Relaxed point defects in Sr7Nb6O21 (R-3)

Each is one defect in a periodic cell, named by the atoms that it adds and removes. Nearby atoms may have rearranged, and its site needn't be the most stable one. Unless it was free, the lattice is the bulk crystal's, which may come from another functional.

One interstitial Br atom (BrNb18O63Sr21), relaxed in r2SCAN with the lattice free:
103
Lattice="-8.5571 -4.9625 0.4568 -0.0206 -9.874 -0.4322 -1.3082 -2.5853 17.1037" pbc="T T T"
Sr -0.059 -9.894 -0.429
O -7.111 -12.169 0.078
O -4.316 -7.317 0.077
O -1.455 -2.328 0.116
Nb -5.681 -13.213 1.029
Nb -2.832 -8.302 1.012
Nb -8.493 -8.304 1.445
O -1.369 -9.385 1.917
Sr -2.716 -11.668 2.143
O -7.137 -13.955 2.182
O -5.439 -11.622 2.223
O -4.203 -9.111 2.239
O -2.642 -6.691 2.182
O -1.348 -4.148 2.164
O -7.028 -9.297 2.38
O -4.161 -4.294 2.414
Sr -8.401 -11.647 2.545
O -8.207 -6.706 2.613
Sr -5.531 -6.705 2.552
Nb -8.341 -14.996 3.505
Nb -2.603 -5.108 3.474
Nb -5.443 -10.067 3.57
O -1.043 -5.967 4.23
O -3.865 -10.882 4.358
O -8.522 -13.419 4.587
O -6.825 -11.04 4.564
O -5.504 -8.372 4.553
O -3.914 -5.973 4.592
O -2.397 -3.531 4.641
O -0.892 -1.296 4.604
Sr -2.644 -8.446 4.731
O -6.645 -5.738 4.705
Sr -5.405 -13.3 4.763
Sr -8.168 -8.547 5.079
Nb -2.328 -11.855 5.709
Nb -8.269 -11.806 6.1
Nb -5.345 -6.764 6.094
O -2.037 -10.16 6.424
O -1.132 -7.554 6.568
O -6.964 -12.937 6.78
O -3.796 -7.455 6.8
O -6.877 -7.41 6.921
O -3.643 -2.99 6.933
O -8.379 -10.167 6.951
O -5.248 -5.185 7.037
Sr -8.106 -15.178 7.199
Sr -2.424 -5.244 7.155
O -1.013 -2.74 7.256
Br -5.029 -10.299 7.585
Sr -5.171 -13.256 8.403
Sr -2.482 -8.715 8.381
Sr -7.392 -8.948 8.793
O -8.958 -14.969 9.717
O -3.092 -4.807 9.687
O -1.643 -7.224 10.126
Sr -1.794 -2.317 10.053
O -6.165 -14.537 10.176
O -4.226 -12.289 10.397
O -3.113 -9.814 10.381
O -6.151 -9.99 10.549
O -9.055 -9.484 10.634
O -7.398 -7.252 10.598
Nb -1.87 -5.579 10.854
Nb -4.579 -10.63 11.169
Nb -7.549 -5.573 11.317
Sr -1.732 -8.852 12.086
O -8.987 -16.381 12.343
Sr -7.386 -8.964 12.408
O -3.129 -6.459 12.44
O -2.002 -3.916 12.406
O -7.671 -13.927 12.503
Sr -4.645 -4.105 12.52
O -4.718 -8.985 12.635
O -5.816 -11.647 12.666
O -3.115 -11.182 12.674
O -8.781 -11.262 12.861
O -5.997 -6.369 12.895
Nb -7.363 -12.318 13.553
Nb -4.494 -7.346 13.557
Nb -1.626 -2.414 13.586
Sr -1.547 -5.748 14.518
O -1.253 -10.796 14.572
O -2.912 -8.353 14.573
O -5.876 -13.44 14.654
Sr -4.434 -10.675 14.67
O -8.64 -13.092 14.968
O -7.032 -10.791 14.963
O -8.638 -8.378 14.952
O -5.748 -8.144 15.016
O -4.141 -5.866 14.974
Sr -7.254 -5.78 15.003
O -2.894 -3.286 14.985
Nb -1.431 -9.12 15.656
Nb -7.13 -9.132 16.094
Nb -4.287 -4.198 16.103
O -4.398 -12.437 16.836
O -1.509 -7.481 16.846
O -2.741 -10.07 16.864
Sr -7.065 -12.468 17.111
Sr -4.19 -7.518 17.09
O -8.497 -10.08 17.244
O -7.225 -7.529 17.331
O -5.577 -5.18 17.318
